Relaxed surfaces of Sr6Bi3O2 (I4/mmm)

Miller indices refer to the conventional cell with roughly a = 5.1 Å, c = 27.3 Å. A slab's termination, or an adsorbate's site, needn't be the most stable one. Unless it was free, the lattice is the bulk crystal's, which may come from another functional.

A (2 1 13) slab (21 Bi, 14 O and 42 Sr atoms), relaxed in r2SCAN+rVV10 with the first 33 atoms held:
77
Lattice="11.184 0 0 -1.1184 19.8309 0 0 0 28.5206" pbc="T T F"
Sr 0 18.925 12.155
Bi 7.829 9.671 12.263
O 5.592 18.6 12.505
Sr 6.71 6.343 12.563
Bi 5.592 3.128 12.739
Sr 0 10.777 12.716
Sr 10.066 15.31 12.763
Sr 3.355 19.745 12.915
O 4.474 7.487 12.973
Bi 2.237 16.416 13.215
Sr 10.066 7.162 13.324
Sr 7.829 0.734 13.676
Bi 3.355 11.311 13.785
O 2.237 0.409 14.026
Sr 2.237 7.982 14.084
Sr 6.71 12.417 14.237
Bi 1.118 4.768 14.26
Sr 5.592 16.95 14.284
Sr 0 1.554 14.437
O 0 9.127 14.494
Bi 8.947 18.056 14.736
Sr 5.592 8.802 14.845
Sr 3.355 2.374 15.197
Bi 10.066 12.951 15.306
O 8.947 2.049 15.547
Sr 8.947 9.622 15.605
Bi 7.829 6.408 15.781
Sr 2.237 14.057 15.758
Sr 1.118 18.59 15.805
Sr 6.71 3.194 15.958
O 6.71 10.767 16.015
Bi 4.474 19.696 16.257
Sr 1.118 10.442 16.366
Bi 10.259 4.923 7.807
Sr 2.237 5.916 8.385
Sr 0.879 2.152 8.781
Bi 5.553 6.139 9.238
Bi 2.115 19.615 9.483
Sr 4.264 2.879 9.727
Sr 8.942 7.45 9.738
Sr 0.841 16.517 9.666
O 2.184 4.01 9.826
O 2.87 15.495 9.968
Sr 7.976 3.93 10.268
Sr 4.343 17.214 10.553
Bi 1.13 8.05 10.726
Sr 0.023 4.623 11.138
O 10.149 16.995 11.13
Bi 9.969 1.389 11.166
Sr 4.517 9.049 11.226
Sr 3.508 13.869 11.413
Sr 7.897 17.935 11.356
O 8.954 5.801 11.467
Bi 6.724 14.81 11.717
Sr 3.388 5.53 11.915
Sr 10.033 4.006 16.605
Bi 5.579 14.557 16.804
O 4.466 3.735 17.054
Sr 8.794 15.499 17.107
Sr 4.405 11.432 17.164
Sr 8.904 0.487 17.295
Sr 2.214 4.913 17.383
Bi 3.452 8.147 17.355
O 2.153 12.372 17.391
Bi 1.107 1.486 17.795
Sr 7.96 12.153 17.967
Sr 5.445 5.606 18.253
O 9.432 13.872 18.553
O 0.053 5.526 18.695
Sr 4.478 2.086 18.782
Sr 9.157 6.657 18.794
Sr 0.278 12.851 18.855
Bi 10.187 9.752 19.038
Bi 7.868 3.397 19.282
Sr 1.358 7.384 19.739
Sr 0 3.62 20.136
Bi 3.162 4.613 20.714
